Relaxed point defects in BS (R3m)

Each is one defect in a periodic cell, named by the atoms that it adds and removes. Nearby atoms may have rearranged, and its site needn't be the most stable one. Unless it was free, the lattice is the bulk crystal's, which may come from another functional.

One B vacancy (B31S32, charge -3), loosely relaxed in r2SCAN+rVV10:
63
Lattice="6.0703 -3.5047 -6.897 0 7.0094 -6.897 6.0703 3.5047 6.897" pbc="T T T"
S 6.071 -1.71 -7.815
S 1.528 6.126 -7.79
S 10.609 6.125 -7.792
S 4.555 0.877 -7.729
S 7.586 0.875 -7.73
S 3.029 3.516 -7.72
S 6.071 3.508 -7.731
S 9.113 3.515 -7.724
S 4.548 6.137 -7.721
S 7.592 6.138 -7.725
B 4.576 -0.887 -6.866
B 7.566 -0.886 -6.866
B 6.072 1.747 -6.887
B 3.04 1.758 -6.877
B 9.101 1.759 -6.878
B 1.523 4.404 -6.853
B 4.552 4.38 -6.88
B 7.591 4.381 -6.882
B 10.614 4.403 -6.853
B 3.011 6.989 -6.861
B 6.071 7.004 -6.88
B 9.129 6.989 -6.86
B 6.072 1.736 -5.159
B 3.057 1.762 -5.16
B 9.085 1.762 -5.161
B 4.549 4.378 -5.155
B 7.595 4.379 -5.157
B 6.071 6.99 -5.162
B 4.618 -0.911 -5.148
B 7.526 -0.91 -5.148
B 1.531 4.447 -5.136
B 10.611 4.447 -5.138
B 2.989 6.968 -5.141
B 9.154 6.968 -5.141
S 6.072 -1.702 -4.268
S 4.548 0.872 -4.332
S 7.595 0.872 -4.331
S 3.042 3.491 -4.325
S 6.072 3.499 -4.325
S 9.101 3.492 -4.326
S 1.574 6.108 -4.261
S 4.566 6.139 -4.329
S 7.577 6.14 -4.329
S 10.57 6.109 -4.262
S 3.028 1.75 -0.813
S 6.071 1.76 -0.813
S 9.114 1.751 -0.814
S 4.554 4.388 -0.809
S 7.587 4.387 -0.808
S 6.071 7.024 -0.805
B 4.544 2.627 0.032
B 7.598 2.626 0.033
B 6.07 5.277 0.036
B 4.536 2.621 1.753
B 7.607 2.621 1.754
B 6.071 5.288 1.759
S 3.018 1.741 2.58
S 9.126 1.743 2.583
S 6.072 1.752 2.582
S 4.547 4.389 2.581
S 7.595 4.389 2.582
S 6.072 7.042 2.586
B 6.066 3.526 6.619

One S vacancy (B32S31, charge +2), relaxed in r2SCAN+rVV10:
63
Lattice="6.0703 -3.5047 -6.897 0 7.0094 -6.897 6.0703 3.5047 6.897" pbc="T T T"
B 6.073 3.501 -12.071
S 6.072 -1.755 -7.757
S 4.569 0.911 -7.753
S 7.576 0.91 -7.754
S 3.073 3.5 -7.758
S 9.067 3.499 -7.754
S 1.516 6.136 -7.757
S 4.576 6.107 -7.755
S 7.568 6.105 -7.758
S 10.629 6.136 -7.753
B 3.04 1.755 -6.866
B 9.102 1.753 -6.865
B 6.072 7.008 -6.87
B 6.073 1.402 -6.792
B 4.259 4.552 -6.795
B 7.884 4.553 -6.794
B 4.551 -0.887 -5.165
B 7.594 -0.887 -5.164
B 1.511 4.379 -5.165
B 10.632 4.38 -5.165
B 3.033 7.014 -5.167
B 9.114 7.015 -5.167
B 3.035 1.748 -5.144
B 6.071 1.73 -5.137
B 9.11 1.747 -5.143
B 4.544 4.386 -5.142
B 7.603 4.385 -5.14
B 6.07 7.014 -5.146
S 6.073 3.502 -4.393
S 6.072 -1.757 -4.326
S 4.549 0.865 -4.302
S 7.595 0.867 -4.303
S 3.03 3.504 -4.308
S 9.116 3.502 -4.305
S 1.518 6.134 -4.325
S 4.552 6.142 -4.308
S 7.592 6.143 -4.314
S 10.628 6.135 -4.325
S 3.039 1.756 -0.866
S 9.103 1.755 -0.862
S 6.072 7.007 -0.863
S 6.072 1.747 -0.844
S 4.544 4.388 -0.843
S 7.597 4.389 -0.842
B 0.003 -0.001 -0.004
B 3.005 0.015 -0.003
B 9.137 0.013 -0.002
B 1.515 2.588 0
B 4.55 2.628 0.006
B 7.592 2.629 0.007
B 10.628 2.588 0
B 6.07 5.261 0.008
B 4.581 7.907 0.002
B 7.56 7.908 0.002
B 4.555 2.629 1.731
B 7.588 2.628 1.732
B 6.073 5.253 1.732
S 3.041 1.752 2.578
S 6.071 1.757 2.586
S 9.104 1.754 2.579
S 4.558 4.38 2.586
S 7.588 4.379 2.586
S 6.071 7.006 2.576

One S vacancy (B32S31, charge -4), loosely relaxed in r2SCAN+rVV10:
63
Lattice="6.0703 -3.5047 -6.897 0 7.0094 -6.897 6.0703 3.5047 6.897" pbc="T T T"
B 6.068 3.495 -13.741
B 6.072 3.486 -12.017
S 6.074 3.493 -7.941
S 4.544 6.169 -7.798
S 7.598 6.168 -7.798
S 6.074 -1.754 -7.707
S 4.519 0.868 -7.746
S 7.626 0.87 -7.749
S 3.036 3.523 -7.676
S 9.107 3.52 -7.679
S 1.505 6.12 -7.68
S 10.633 6.118 -7.683
B 4.699 4.401 -6.954
B 7.451 4.4 -6.953
B 4.556 -0.86 -6.87
B 7.589 -0.858 -6.87
B 6.074 1.661 -6.899
B 3.063 6.988 -6.879
B 9.078 6.989 -6.878
B 3.046 1.771 -6.841
B 9.096 1.771 -6.84
B 1.543 4.363 -6.812
B 10.594 4.363 -6.811
B 5.265 4.626 -5.403
B 6.888 4.623 -5.4
B 6.07 1.535 -5.277
B 3.104 6.957 -5.17
B 6.072 7.03 -5.204
B 9.04 6.964 -5.168
B 4.556 -0.838 -5.149
B 7.589 -0.842 -5.148
B 3.049 1.788 -5.118
B 9.093 1.786 -5.118
B 1.58 4.326 -5.087
B 10.562 4.324 -5.086
S 4.596 0.901 -4.357
S 7.545 0.899 -4.359
S 4.602 6.1 -4.375
S 7.546 6.103 -4.373
S 6.072 -1.735 -4.321
S 1.538 6.121 -4.304
S 10.604 6.12 -4.307
S 3.018 3.451 -4.211
S 9.118 3.451 -4.214
S 6.07 1.799 -0.876
S 3.038 1.744 -0.813
S 9.105 1.744 -0.814
S 4.557 4.406 -0.796
S 7.586 4.404 -0.794
S 6.068 7.025 -0.769
B 6.07 0.016 -0.032
B 4.557 2.628 0.014
B 7.584 2.625 0.014
B 6.071 5.253 0.066
B 4.564 2.612 1.735
B 7.578 2.614 1.735
B 6.071 5.241 1.786
S 3.069 1.706 2.556
S 9.074 1.712 2.556
S 6.071 1.765 2.571
S 4.538 4.35 2.587
S 7.606 4.351 2.588
S 6.071 7.013 2.612

One S vacancy (B32S31, charge -1, atomic moments summing to 0.7 μB), loosely relaxed in r2SCAN+rVV10:
63
Lattice="6.0703 -3.5047 -6.897 0 7.0094 -6.897 6.0703 3.5047 6.897" pbc="T T T"
B 6.069 3.502 -13.745
B 6.086 3.513 -12.019
S 6.011 3.473 -8.029
S 4.543 0.838 -7.794
S 7.636 0.872 -7.752
S 2.991 3.514 -7.796
S 4.569 6.181 -7.766
S 6.079 -1.762 -7.717
S 1.511 6.146 -7.72
S 9.028 3.52 -7.576
S 7.567 6.062 -7.586
S 10.602 6.121 -7.647
B 4.547 4.379 -7.064
B 6.068 1.748 -7.043
B 4.556 -0.883 -6.89
B 1.513 4.388 -6.891
B 9.133 1.758 -6.831
B 7.348 4.246 -6.801
B 10.587 4.382 -6.772
B 6.09 7.032 -6.847
B 9.095 6.989 -6.776
B 6.315 3.628 -5.497
B 6.172 1.896 -5.3
B 4.728 4.393 -5.322
B 4.594 -0.815 -5.162
B 7.623 -0.84 -5.163
B 3.099 1.783 -5.216
B 1.587 4.385 -5.163
B 3.086 7.014 -5.169
B 9.168 1.793 -5.1
B 6.144 7.037 -5.116
B 9.085 7.011 -5.053
B 10.607 4.362 -5.043
S 7.595 0.949 -4.378
S 4.66 0.993 -4.417
S 3.205 3.532 -4.414
S 4.626 6.093 -4.395
S 6.107 -1.713 -4.322
S 1.571 6.143 -4.322
S 10.649 6.148 -4.254
S 9.165 3.463 -4.193
S 7.594 6.218 -4.209
S 9.098 1.712 -0.795
S 3.055 1.767 -0.835
S 6.097 1.767 -0.824
S 4.571 4.404 -0.816
S 7.584 4.38 -0.838
S 6.022 7.025 -0.789
B 3.049 0.012 0.003
B 1.536 2.634 0.009
B 4.577 2.644 0.021
B 7.607 2.636 0.037
B 6.086 5.268 0.039
B 9.115 5.262 -0.046
B 4.601 2.652 1.745
B 7.626 2.651 1.765
B 6.114 5.27 1.77
S 3.073 1.771 2.575
S 6.09 1.791 2.596
S 9.165 1.823 2.609
S 4.599 4.373 2.607
S 7.663 4.42 2.577
S 6.162 7.019 2.613

One S vacancy (B32S31, charge -3, atomic moments summing to 0.5 μB), loosely relaxed in r2SCAN+rVV10:
63
Lattice="6.0703 -3.5047 -6.897 0 7.0094 -6.897 6.0703 3.5047 6.897" pbc="T T T"
B 6.071 3.49 -13.743
B 6.071 3.483 -12.019
S 6.072 3.471 -7.942
S 4.559 6.164 -7.798
S 7.585 6.163 -7.798
S 6.071 -1.76 -7.7
S 4.529 0.866 -7.738
S 7.615 0.866 -7.738
S 3.037 3.517 -7.683
S 9.105 3.516 -7.68
S 1.512 6.115 -7.687
S 10.629 6.115 -7.685
B 4.677 4.386 -6.958
B 7.466 4.384 -6.957
B 4.541 -0.875 -6.871
B 7.602 -0.874 -6.87
B 6.072 1.737 -6.924
B 3.057 6.986 -6.88
B 9.084 6.987 -6.879
B 3.041 1.766 -6.848
B 9.1 1.766 -6.845
B 1.543 4.362 -6.814
B 10.598 4.362 -6.813
B 5.252 4.585 -5.398
B 6.893 4.582 -5.395
B 6.071 1.68 -5.256
B 3.08 6.955 -5.166
B 6.072 7.044 -5.192
B 9.062 6.957 -5.165
B 4.544 -0.859 -5.147
B 7.601 -0.861 -5.146
B 3.049 1.786 -5.123
B 9.096 1.786 -5.121
B 1.572 4.323 -5.089
B 10.572 4.323 -5.088
S 4.602 0.915 -4.364
S 7.542 0.915 -4.364
S 4.607 6.095 -4.381
S 7.537 6.096 -4.379
S 6.072 -1.745 -4.312
S 1.535 6.115 -4.303
S 10.607 6.115 -4.301
S 3.013 3.449 -4.217
S 9.129 3.45 -4.216
S 6.071 1.798 -0.873
S 3.041 1.74 -0.818
S 9.101 1.741 -0.82
S 4.556 4.402 -0.808
S 7.585 4.402 -0.811
S 6.07 7.017 -0.77
B 6.072 0.023 -0.026
B 4.557 2.635 0.016
B 7.584 2.635 0.016
B 6.071 5.255 0.061
B 4.564 2.622 1.738
B 7.578 2.622 1.738
B 6.071 5.252 1.785
S 3.056 1.719 2.565
S 9.088 1.721 2.563
S 6.071 1.769 2.579
S 4.54 4.352 2.593
S 7.604 4.353 2.59
S 6.072 7.006 2.629

One interstitial B atom (B33S32, charge +1), loosely relaxed in r2SCAN+rVV10:
65
Lattice="6.0703 -3.5047 -6.897 0 7.0094 -6.897 6.0703 3.5047 6.897" pbc="T T T"
B 6.094 3.512 -13.708
B 5.979 3.526 -11.971
S 4.656 6.077 -7.971
S 6.08 3.48 -7.766
S 7.625 6.138 -7.773
S 6.07 -1.753 -7.665
S 4.535 0.884 -7.733
S 7.582 0.852 -7.696
S 3.001 3.515 -7.742
S 9.111 3.503 -7.714
S 1.507 6.133 -7.745
S 10.65 6.153 -7.691
B 4.559 4.372 -6.981
B 6.054 1.748 -6.894
B 9.091 1.75 -6.863
B 7.583 4.385 -6.912
B 10.617 4.395 -6.859
B 7.587 -0.894 -6.821
B 1.515 4.418 -6.841
B 3.355 6.841 -5.582
B 4.557 4.358 -5.251
B 6.103 7.014 -5.261
B 4.496 -0.845 -5.15
B 3.003 1.773 -5.164
B 6.027 1.78 -5.176
B 7.575 4.39 -5.19
B 9.059 7.03 -5.179
B 7.519 -0.818 -5.084
B 9.077 1.769 -5.142
B 1.492 4.406 -5.101
B 10.594 4.394 -5.137
S 6.044 3.528 -4.358
S 4.614 6.113 -4.429
S 7.56 6.149 -4.361
B 2.453 7.321 -4.425
S 5.994 -1.709 -4.271
S 4.512 0.91 -4.314
S 7.519 0.946 -4.304
S 3.036 3.545 -4.325
S 9.076 3.522 -4.306
S 10.521 6.16 -4.301
S 1.243 6.074 -3.963
S 3.029 1.782 -0.865
S 6.051 1.778 -0.86
S 9.094 1.77 -0.842
S 4.542 4.386 -0.799
S 7.567 4.397 -0.834
S 6.067 7.028 -0.788
B 3.164 -0.055 -0.297
B 6.092 -0.005 -0.093
B 9.107 0.018 0
B 4.525 2.617 0.035
B 7.566 2.642 0.002
B 10.598 2.643 0.024
B 6.059 5.265 0.033
B 9.083 5.27 0.008
B 7.555 2.646 1.727
B 4.522 2.627 1.773
B 6.053 5.259 1.754
S 6.039 1.732 2.555
S 9.057 1.773 2.58
S 4.531 4.394 2.607
S 7.566 4.393 2.593
S 6.04 7.004 2.612
S 2.947 2.002 2.918

One interstitial B atom (B33S32, charge +3), loosely relaxed in r2SCAN+rVV10:
65
Lattice="6.0703 -3.5047 -6.897 0 7.0094 -6.897 6.0703 3.5047 6.897" pbc="T T T"
B 6.035 3.482 -12.049
S 6.039 -1.773 -7.762
S 3.037 3.495 -7.753
S 1.477 6.11 -7.773
S 4.553 0.88 -7.747
S 7.586 0.863 -7.683
S 6.068 3.508 -7.745
S 9.096 3.507 -7.739
S 4.534 6.133 -7.689
S 7.573 6.135 -7.74
S 10.598 6.122 -7.735
B 2.961 6.952 -7
B 3.037 1.748 -6.89
B 6.036 1.761 -6.885
B 4.538 4.338 -6.884
B 7.576 4.381 -6.883
B 10.622 4.368 -6.882
B 12.11 6.989 -6.895
B 4.532 -0.866 -5.16
B 3.037 1.743 -5.161
B 6.039 1.761 -5.158
B 9.129 1.763 -5.161
B 1.52 4.345 -5.16
B 4.547 4.339 -5.16
B 7.582 4.382 -5.16
B 10.619 4.37 -5.157
B 6.081 7.029 -5.165
B 9.091 7.012 -5.158
B 7.518 -0.918 -5.06
B 2.964 6.953 -5.051
S 7.588 0.861 -4.364
S 4.536 6.135 -4.358
S 6.042 -1.775 -4.285
S 4.55 0.877 -4.299
S 3.037 3.493 -4.303
S 6.074 3.505 -4.298
S 9.096 3.503 -4.303
S 1.477 6.112 -4.277
S 7.573 6.135 -4.304
S 10.601 6.123 -4.306
S 3.115 1.793 -0.899
S 6.112 1.769 -0.862
S 4.577 4.419 -0.863
S 9.113 1.757 -0.844
S 7.6 4.391 -0.847
S 6.073 7.017 -0.848
B 1.445 2.587 -0.092
B 6.076 0.023 0.009
B 9.09 0.006 0.015
B 7.624 2.647 0.009
B 10.602 2.646 0.013
B 4.715 2.729 0.007
B 3.058 5.264 0.01
B 6.107 5.277 0.009
B 7.596 7.847 0.009
B 2.552 1.457 0.872
B 7.627 2.641 1.738
B 4.718 2.729 1.733
B 6.107 5.276 1.74
S 3.116 1.793 2.643
S 6.113 1.767 2.604
S 9.114 1.756 2.599
S 4.579 4.417 2.61
S 7.603 4.387 2.598
S 6.073 7.016 2.597

One interstitial B atom (B33S32, charge -1), loosely relaxed in r2SCAN+rVV10:
65
Lattice="6.0703 -3.5047 -6.897 0 7.0094 -6.897 6.0703 3.5047 6.897" pbc="T T T"
B 6.064 3.503 -13.775
B 6.059 3.498 -12.064
S 6.005 -1.787 -7.811
S 4.526 0.861 -7.768
S 7.569 0.889 -7.798
S 3.006 3.492 -7.76
S 1.457 6.102 -7.803
S 4.55 6.107 -7.791
S 6.051 3.493 -7.747
S 9.083 3.481 -7.708
S 7.557 6.122 -7.704
S 10.62 6.13 -7.624
B 7.497 -0.878 -7
B 2.994 6.936 -6.993
B 6.054 1.734 -6.923
B 9.075 1.727 -6.867
B 4.531 4.371 -6.918
B 7.56 4.36 -6.877
B 10.596 4.355 -6.857
B 6.033 6.988 -6.865
B 9.072 6.999 -6.859
B 7.516 -0.936 -5.305
B 2.975 6.991 -5.3
B 4.53 -0.904 -5.209
B 6.077 1.725 -5.199
B 3.033 1.752 -5.196
B 1.488 4.388 -5.2
B 4.536 4.393 -5.194
B 7.558 4.359 -5.154
B 9.081 1.721 -5.147
B 10.6 4.356 -5.138
B 6.033 6.994 -5.143
B 9.071 6.999 -5.141
S 6.046 -1.75 -4.388
S 7.568 0.802 -4.368
S 4.546 0.861 -4.366
S 3.016 3.51 -4.358
S 1.512 6.126 -4.373
S 4.484 6.149 -4.364
S 6.039 3.483 -4.336
S 9.072 3.484 -4.305
S 7.554 6.11 -4.303
S 10.603 6.125 -4.317
S 3.006 1.741 -0.879
S 9.052 1.723 -0.857
S 7.556 4.363 -0.854
S 6.02 6.982 -0.853
S 4.515 4.313 -0.751
S 5.991 1.75 -0.742
B 7.561 2.617 0.011
B 10.58 2.604 -0.034
B 6.051 5.243 0.007
B 9.083 5.242 -0.023
B 7.547 7.868 -0.028
B 4.435 2.564 0.166
B 7.609 2.62 1.72
B 6.084 5.277 1.714
B 4.541 2.614 1.985
B 2.7 1.561 2.107
S 6.147 1.745 2.598
S 9.105 1.757 2.565
S 7.597 4.386 2.556
S 4.602 4.456 2.584
S 6.076 7.013 2.57
S 3.489 2.071 3.583

One interstitial B atom (B33S32, charge -3), loosely relaxed in r2SCAN+rVV10:
65
Lattice="6.0703 -3.5047 -6.897 0 7.0094 -6.897 6.0703 3.5047 6.897" pbc="T T T"
B 6.079 3.506 -13.763
B 6.105 3.523 -12.057
S 9.055 5.266 -9.807
S 6.047 -1.774 -7.794
S 4.55 0.87 -7.769
S 7.589 0.896 -7.792
S 3.03 3.51 -7.767
S 6.073 3.507 -7.764
S 1.491 6.128 -7.786
S 4.57 6.127 -7.78
S 9.1 3.453 -7.718
S 10.652 6.147 -7.726
S 7.538 6.156 -7.707
B 9.098 1.73 -6.86
B 6.076 1.751 -6.928
B 4.557 4.386 -6.922
B 7.589 4.379 -6.904
B 10.611 4.376 -6.908
B 6.05 7.01 -6.851
B 9.099 6.994 -6.907
B 7.664 -0.933 -5.293
B 3.033 7.115 -5.286
B 4.572 -0.9 -5.212
B 6.1 1.732 -5.207
B 9.1 1.694 -5.157
B 3.029 1.753 -5.211
B 1.509 4.415 -5.207
B 4.555 4.417 -5.201
B 7.584 4.371 -5.18
B 10.615 4.373 -5.182
B 9.103 6.996 -5.182
B 6.027 7.027 -5.149
S 6.104 -1.728 -4.376
S 7.581 0.82 -4.375
S 4.551 0.873 -4.381
S 3.032 3.515 -4.375
S 6.06 3.494 -4.359
S 1.557 6.158 -4.377
S 4.504 6.161 -4.369
S 9.1 3.484 -4.333
S 7.575 6.133 -4.334
S 10.63 6.132 -4.335
S 3.029 1.749 -0.974
S 6.082 1.73 -0.886
S 9.098 1.739 -0.873
S 4.54 4.398 -0.888
S 7.578 4.375 -0.868
S 6.06 7.009 -0.871
B 3.03 -0.019 -0.08
B 1.493 2.633 -0.088
B 4.563 2.629 -0.081
B 7.58 2.608 -0.028
B 10.618 2.608 -0.034
B 6.051 5.255 -0.029
B 9.1 5.253 -0.036
B 7.573 7.89 -0.028
B 4.466 2.569 1.614
B 7.556 2.602 1.693
B 6.031 5.236 1.693
B 3.031 1.761 2.15
S 6.023 1.775 2.529
S 9.102 1.753 2.531
S 4.548 4.325 2.526
S 7.579 4.376 2.521
S 6.071 7.002 2.532

One interstitial B atom (B33S32, charge +2, atomic moments summing to 0.6 μB), loosely relaxed in r2SCAN+rVV10:
65
Lattice="6.0703 -3.5047 -6.897 0 7.0094 -6.897 6.0703 3.5047 6.897" pbc="T T T"
B 6.041 3.485 -12.055
S 6.036 -1.77 -7.75
S 1.485 6.117 -7.761
S 4.555 0.877 -7.74
S 7.591 0.876 -7.717
S 3.038 3.504 -7.74
S 6.074 3.508 -7.738
S 9.103 3.502 -7.734
S 4.554 6.136 -7.712
S 7.582 6.134 -7.733
S 10.6 6.123 -7.733
B 7.473 -0.882 -6.924
B 3.043 1.753 -6.889
B 6.054 1.759 -6.884
B 4.551 4.358 -6.883
B 7.585 4.38 -6.881
B 10.623 4.371 -6.881
B 2.977 6.927 -6.942
B 9.096 7.015 -6.882
B 12.113 6.993 -6.89
B 4.533 -0.87 -5.16
B 3.044 1.754 -5.163
B 6.057 1.762 -5.16
B 9.124 1.754 -5.162
B 1.52 4.357 -5.16
B 4.554 4.359 -5.162
B 7.587 4.379 -5.159
B 10.622 4.371 -5.159
B 6.081 7.025 -5.163
B 9.097 7.01 -5.158
B 7.475 -0.881 -5.122
B 2.978 6.928 -5.109
S 6.036 -1.771 -4.297
S 4.554 0.878 -4.308
S 7.592 0.875 -4.329
S 3.039 3.502 -4.305
S 6.073 3.508 -4.303
S 9.103 3.499 -4.308
S 1.487 6.115 -4.287
S 4.553 6.136 -4.335
S 7.58 6.133 -4.309
S 10.604 6.122 -4.308
S 6.118 1.767 -0.856
S 4.583 4.413 -0.855
S 3.123 1.795 -0.832
S 9.111 1.756 -0.841
S 7.603 4.389 -0.842
S 6.075 7.016 -0.841
B 6.08 0.02 0.01
B 7.621 2.639 0.009
B 10.603 2.636 0.012
B 4.695 2.704 0.007
B 3.054 5.256 0.011
B 6.101 5.275 0.01
B 7.591 7.862 0.01
B 2.428 1.407 0.871
B 7.621 2.636 1.737
B 4.696 2.704 1.734
B 6.099 5.277 1.736
S 3.123 1.794 2.577
S 6.117 1.765 2.598
S 9.112 1.755 2.588
S 4.583 4.412 2.598
S 7.605 4.389 2.585
S 6.077 7.015 2.592

One interstitial B atom (B33S32, charge -2, atomic moments summing to 0.6 μB), loosely relaxed in r2SCAN+rVV10:
65
Lattice="6.0703 -3.5047 -6.897 0 7.0094 -6.897 6.0703 3.5047 6.897" pbc="T T T"
B 6.094 3.515 -12.067
S 8.878 5.257 -9.867
S 6.056 -1.771 -7.783
S 4.553 0.874 -7.774
S 7.593 0.891 -7.784
S 3.036 3.508 -7.77
S 6.08 3.509 -7.764
S 1.493 6.126 -7.793
S 4.575 6.127 -7.789
S 9.11 3.477 -7.705
S 10.64 6.14 -7.721
S 7.546 6.159 -7.679
B 6.076 1.752 -6.928
B 4.56 4.385 -6.925
B 7.587 4.379 -6.889
B 10.623 4.38 -6.889
B 0.005 7.005 -6.883
B 6.048 7.015 -6.863
B 9.102 7.005 -6.888
B 7.651 -0.934 -5.266
B 3.02 7.09 -5.294
B 4.565 -0.899 -5.213
B 6.092 1.739 -5.208
B 9.103 1.708 -5.171
B 3.032 1.751 -5.209
B 1.51 4.411 -5.21
B 4.559 4.407 -5.201
B 7.586 4.371 -5.165
B 10.624 4.374 -5.167
B 6.031 7.026 -5.159
B 9.106 7.004 -5.165
S 6.089 -1.736 -4.377
S 7.581 0.833 -4.38
S 4.555 0.87 -4.381
S 3.032 3.513 -4.38
S 6.06 3.494 -4.354
S 1.55 6.154 -4.387
S 4.504 6.157 -4.384
S 9.106 3.483 -4.332
S 7.575 6.135 -4.329
S 10.631 6.132 -4.328
S 3.036 1.75 -0.971
S 6.085 1.733 -0.889
S 9.102 1.739 -0.866
S 4.546 4.398 -0.894
S 7.582 4.376 -0.87
S 6.061 7.011 -0.864
B 3.033 -0.022 -0.094
B 1.517 2.621 -0.079
B 4.567 2.63 -0.083
B 7.583 2.613 -0.026
B 10.62 2.618 -0.035
B 3.035 5.239 0.014
B 6.057 5.254 -0.027
B 9.103 5.254 -0.035
B 7.58 7.887 -0.033
B 4.48 2.579 1.618
B 7.568 2.603 1.697
B 6.035 5.24 1.696
B 3.067 1.733 2.152
S 6.028 1.774 2.518
S 9.106 1.758 2.545
S 4.544 4.326 2.518
S 7.579 4.375 2.52
S 6.079 7 2.54

One interstitial S atom (B32S33, charge +2), loosely relaxed in r2SCAN+rVV10:
65
Lattice="6.0703 -3.5047 -6.897 0 7.0094 -6.897 6.0703 3.5047 6.897" pbc="T T T"
B 6.22 3.355 -11.572
S 6.06 -1.608 -7.928
S 10.585 6.107 -7.904
S 7.58 0.924 -7.696
S 4.523 0.974 -7.732
S 9.115 3.543 -7.676
S 6.028 3.551 -7.684
S 4.584 6.153 -7.74
S 7.586 6.167 -7.741
S 2.92 3.691 -7.536
B 6.05 1.79 -6.862
B 9.109 1.781 -6.856
B 7.574 4.422 -6.866
B 3.016 1.834 -6.84
B 4.509 4.415 -6.799
B 10.626 4.435 -6.83
B 1.429 4.464 -6.436
S 1.038 6.442 -6.291
B 4.577 -0.902 -5.231
B 7.564 -0.911 -5.196
B 9.157 7.027 -5.219
B 6.102 7.055 -5.177
B 3.061 1.745 -5.127
B 6.071 1.753 -5.141
B 9.101 1.753 -5.137
B 4.551 4.354 -5.065
B 7.588 4.397 -5.145
B 10.617 4.393 -5.093
B 1.537 4.253 -4.749
S 6.094 -1.772 -4.301
S 4.577 0.823 -4.319
S 7.585 0.849 -4.321
S 6.096 3.502 -4.267
S 9.086 3.507 -4.284
S 7.621 6.169 -4.334
B 3.034 6.954 -4.33
S 4.639 6.122 -4.236
S 10.605 6.12 -4.226
S 3.121 3.416 -4.127
S 1.578 6.003 -3.644
S 1.63 -0.701 -1.933
B 2.989 0.053 -1.009
S 6.082 1.807 -0.868
S 9.104 1.802 -0.89
S 3.059 1.891 -0.929
S 4.567 4.459 -0.825
S 7.584 4.47 -0.816
S 6.123 7.13 -0.652
B 9.146 0.05 -0.051
B 10.613 2.662 -0.057
B 6.077 0.076 -0.006
B 1.493 2.634 -0.047
B 4.587 2.674 -0.017
B 7.6 2.688 -0.026
B 6.068 5.318 0.058
B 4.585 2.632 1.705
B 7.609 2.657 1.693
B 6.05 5.262 1.772
S 6.086 1.776 2.543
S 9.141 1.755 2.498
S 7.587 4.407 2.534
S 3.039 1.77 2.574
S 4.541 4.354 2.599
S 5.991 6.949 2.761
B 6.218 3.508 6.012

One interstitial S atom (B32S33, charge +4), loosely relaxed in r2SCAN+rVV10:
65
Lattice="6.0703 -3.5047 -6.897 0 7.0094 -6.897 6.0703 3.5047 6.897" pbc="T T T"
B 6.185 3.475 -11.402
S 1.484 5.951 -8.285
S 6.007 -1.728 -7.989
S 4.545 0.884 -7.75
S 7.586 0.888 -7.66
S 3.022 3.495 -7.731
S 6.054 3.521 -7.708
S 9.092 3.501 -7.711
S 4.534 6.132 -7.748
S 7.558 6.141 -7.712
S 10.585 6.105 -7.707
B 6.018 1.758 -6.872
B 4.506 4.383 -6.872
B 7.575 4.388 -6.855
B 4.549 -0.861 -5.184
B 3.019 1.745 -5.177
B 10.639 4.349 -5.155
B 4.52 4.388 -5.152
B 6.05 7.034 -5.153
B 9.095 7.044 -5.168
B 6.025 1.775 -5.14
B 9.15 1.776 -5.127
B 1.516 4.423 -5.14
B 7.581 4.396 -5.135
B 2.923 7.08 -4.45
S 10.629 6.129 -4.356
B 7.643 -0.861 -4.336
S 4.543 0.872 -4.324
S 7.588 0.95 -4.279
S 3.02 3.5 -4.337
S 6.051 3.527 -4.288
S 9.112 3.526 -4.283
S 4.557 6.138 -4.259
S 7.589 6.156 -4.297
S 6.02 -1.713 -4.096
S 1.501 5.955 -3.764
S 3.161 1.844 -1.373
S 9.092 1.763 -0.861
S 7.581 4.378 -0.871
S 6.06 1.762 -0.824
S 4.554 4.383 -0.824
S 6.066 6.988 -0.838
B 2.891 0.055 -0.668
B 1.573 2.579 -0.738
B 6.032 0.03 0.026
B 9.075 0.044 0.002
B 4.503 2.609 -0.023
B 10.604 2.64 -0.02
B 7.578 2.65 -0.001
B 6.089 5.236 0.004
B 9.077 5.243 -0.001
B 3.077 5.256 0.034
B 4.569 7.832 0.009
B 7.575 7.918 -0.032
S 1.988 0.588 0.895
B 7.585 2.644 1.717
B 6.091 5.246 1.724
B 4.507 2.616 1.762
S 6.063 1.771 2.552
S 9.114 1.768 2.56
S 4.572 4.387 2.575
S 7.59 4.38 2.578
S 6.078 6.998 2.565
S 3.171 1.872 3.139
B 6.096 3.449 6.086

One interstitial S atom (B32S33, charge -2), relaxed in r2SCAN+rVV10:
65
Lattice="6.0703 -3.5047 -6.897 0 7.0094 -6.897 6.0703 3.5047 6.897" pbc="T T T"
B 6.071 3.502 -12.102
S 7.611 4.388 -9.611
S 6.07 -1.75 -7.783
S 4.566 0.902 -7.758
S 3.066 3.506 -7.755
S 1.518 6.131 -7.787
S 7.589 0.906 -7.706
S 4.579 6.117 -7.713
S 10.596 6.116 -7.718
S 6.041 3.491 -7.605
S 9.135 3.488 -7.606
S 7.584 6.171 -7.597
B 3.042 1.755 -6.913
B 6.06 1.742 -6.817
B 9.116 1.741 -6.814
B 4.534 4.373 -6.812
B 7.586 4.381 -6.779
B 10.642 4.374 -6.815
B 6.063 7.021 -6.812
B 9.111 7.019 -6.818
B 4.52 -0.873 -5.273
B 1.519 4.351 -5.278
B 7.59 -0.888 -5.198
B 3.043 1.754 -5.189
B 3.036 7.007 -5.208
B 6.07 1.722 -5.11
B 9.106 1.72 -5.109
B 4.53 4.392 -5.106
B 7.587 4.375 -5.061
B 10.646 4.392 -5.109
B 6.047 7.021 -5.109
B 9.125 7.019 -5.114
S 6.039 -1.741 -4.377
S 1.518 6.089 -4.391
S 4.533 0.846 -4.338
S 7.587 0.833 -4.281
S 3.003 3.501 -4.337
S 9.124 3.49 -4.25
S 4.522 6.154 -4.282
S 7.587 6.156 -4.256
S 10.652 6.155 -4.287
S 6.051 3.491 -4.249
S 6.085 1.725 -0.864
S 9.096 1.727 -0.861
S 3.039 1.756 -0.891
S 4.539 4.409 -0.865
S 7.589 4.382 -0.857
S 6.042 7.012 -0.859
B 4.589 2.646 -0.072
B 10.594 2.643 -0.062
B 7.589 7.846 -0.063
B 3.046 -0.008 -0.026
B 1.519 2.635 -0.02
B 7.589 2.619 -0.021
B 6.063 5.261 -0.018
B 4.595 2.636 1.613
B 7.59 2.62 1.699
B 6.063 5.261 1.706
S 3.08 1.77 2.504
S 6.061 1.787 2.546
S 9.118 1.785 2.546
S 7.589 4.382 2.54
S 4.574 4.351 2.555
S 6.103 7.006 2.557
B 6.059 3.495 6.873
